Relaxed structures from a DFT study of these cases:
- F in place of one Ir atom in the top plane of the Ir(100) surface
- F in place of one Ir atom 1.8 Å below the Ir(100) surface
- F in place of one Ir atom 3.8 Å below the Ir(100) surface

They can include metastable forms, forms that only their symmetry keeps from distorting, and reference structures, such as a clean host or a free molecule. Many lattices were held, and may come from another functional. Learned potentials proposed many of the starting structures, and made any amorphous part.

A slab (1 F and 47 Ir atoms), relaxed in rev-vdW-DF2 with the first 16 atoms held:
48
Lattice="7.7231 0 0 0 7.7231 0 0 0 23.2" pbc="T T F"
Ir 1.931 0 5.5
Ir 5.792 0 5.5
Ir 0 1.931 5.5
Ir 3.862 1.931 5.5
Ir 1.931 3.862 5.5
Ir 5.792 3.862 5.5
Ir 0 5.792 5.5
Ir 3.862 5.792 5.5
Ir 0 0 7.431
Ir 3.862 0 7.431
Ir 1.931 1.931 7.431
Ir 5.792 1.931 7.431
Ir 0 3.862 7.431
Ir 3.862 3.862 7.431
Ir 1.931 5.792 7.431
Ir 5.792 5.792 7.431
Ir 3.87 1.929 9.357
Ir 7.718 1.93 9.36
Ir 1.932 3.866 9.36
Ir 5.792 3.863 9.352
Ir 3.863 5.79 9.351
Ir 7.722 5.792 9.352
Ir 1.933 7.715 9.356
Ir 5.795 7.722 9.351
Ir 0.016 0.001 11.286
Ir 3.859 0.003 11.296
Ir 1.927 1.935 11.314
Ir 5.799 1.925 11.279
Ir 3.861 3.846 11.287
Ir 0 3.862 11.289
Ir 1.936 5.786 11.279
Ir 5.787 5.797 11.284
Ir 5.765 0.021 13.21
Ir 5.785 3.852 13.179
Ir 0.01 5.8 13.179
Ir 3.84 5.82 13.211
Ir 1.927 0.038 13.261
Ir 0.033 1.929 13.25
Ir 3.824 1.934 13.261
Ir 1.933 3.829 13.251
Ir 5.821 1.958 15.027
Ir 3.904 3.915 15.029
Ir 7.678 3.907 15.027
Ir 1.903 5.764 15.027
Ir 5.795 5.79 15.021
Ir 7.67 7.681 15.029
Ir 3.91 7.675 15.089
F 3.079 0.783 16.65

A slab (1 F and 47 Ir atoms), relaxed in rev-vdW-DF2 with the first 16 atoms held:
48
Lattice="7.7231 0 0 0 7.7231 0 0 0 23.2" pbc="T T F"
Ir 1.931 0 5.5
Ir 5.792 0 5.5
Ir 0 1.931 5.5
Ir 3.862 1.931 5.5
Ir 1.931 3.862 5.5
Ir 5.792 3.862 5.5
Ir 0 5.792 5.5
Ir 3.862 5.792 5.5
Ir 0 0 7.431
Ir 3.862 0 7.431
Ir 1.931 1.931 7.431
Ir 5.792 1.931 7.431
Ir 0 3.862 7.431
Ir 3.862 3.862 7.431
Ir 1.931 5.792 7.431
Ir 5.792 5.792 7.431
Ir 3.865 1.928 9.344
Ir 7.719 1.933 9.343
Ir 0.003 5.789 9.346
Ir 3.859 5.797 9.343
Ir 1.931 0.014 9.38
Ir 1.932 3.861 9.375
Ir 5.779 3.861 9.38
Ir 5.794 7.721 9.352
Ir 1.922 1.885 11.271
Ir 5.797 1.912 11.285
Ir 3.908 3.871 11.27
Ir 7.684 3.864 11.272
Ir 1.929 5.831 11.273
Ir 5.801 5.807 11.286
Ir 3.881 7.718 11.285
Ir 7.709 7.714 11.286
F 2.099 3.687 12.698
Ir 7.714 1.911 13.226
Ir 5.802 3.855 13.25
Ir 0.014 5.778 13.216
Ir 3.881 5.8 13.226
Ir 1.938 7.713 13.25
Ir 3.907 1.885 13.252
Ir 5.804 7.711 13.262
Ir 1.938 1.993 15.012
Ir 0.103 3.848 14.998
Ir 3.799 3.854 15.012
Ir 1.944 5.689 14.998
Ir 5.816 1.934 15.076
Ir 5.809 5.769 15.068
Ir 0.023 7.706 15.069
Ir 3.858 7.699 15.076

A slab (1 F and 47 Ir atoms), relaxed in rev-vdW-DF2 with the first 16 atoms held:
48
Lattice="7.7231 0 0 0 7.7231 0 0 0 23.2" pbc="T T F"
Ir 1.931 0 5.5
Ir 5.792 0 5.5
Ir 0 1.931 5.5
Ir 3.862 1.931 5.5
Ir 1.931 3.862 5.5
Ir 5.792 3.862 5.5
Ir 0 5.792 5.5
Ir 3.862 5.792 5.5
Ir 0 0 7.431
Ir 3.862 0 7.431
Ir 1.931 1.931 7.431
Ir 5.792 1.931 7.431
Ir 0 3.862 7.431
Ir 3.862 3.862 7.431
Ir 1.931 5.792 7.431
Ir 5.792 5.792 7.431
Ir 1.94 0.003 9.335
Ir 5.784 0.002 9.339
Ir 7.721 1.939 9.339
Ir 1.937 3.859 9.349
Ir 3.864 5.787 9.349
Ir 7.72 5.783 9.335
Ir 3.862 1.947 9.363
Ir 5.776 3.861 9.363
Ir 1.919 1.906 11.265
Ir 5.797 1.926 11.269
Ir 0.004 3.857 11.265
Ir 1.898 5.826 11.26
Ir 5.817 5.804 11.265
Ir 0.003 7.72 11.271
Ir 3.867 7.72 11.265
F 3.699 4.022 11.677
Ir 5.81 0 13.222
Ir 0 1.914 13.222
Ir 3.874 1.901 13.224
Ir 1.901 3.845 13.237
Ir 5.822 3.85 13.224
Ir 0.002 5.796 13.223
Ir 3.878 5.823 13.237
Ir 1.928 7.722 13.223
Ir 0.014 3.857 15.015
Ir 3.871 3.853 15.012
Ir 3.866 7.71 15.015
Ir 1.94 1.919 15.058
Ir 5.8 1.924 15.058
Ir 1.939 5.785 15.055
Ir 5.805 5.784 15.058
Ir 0.009 7.715 15.063
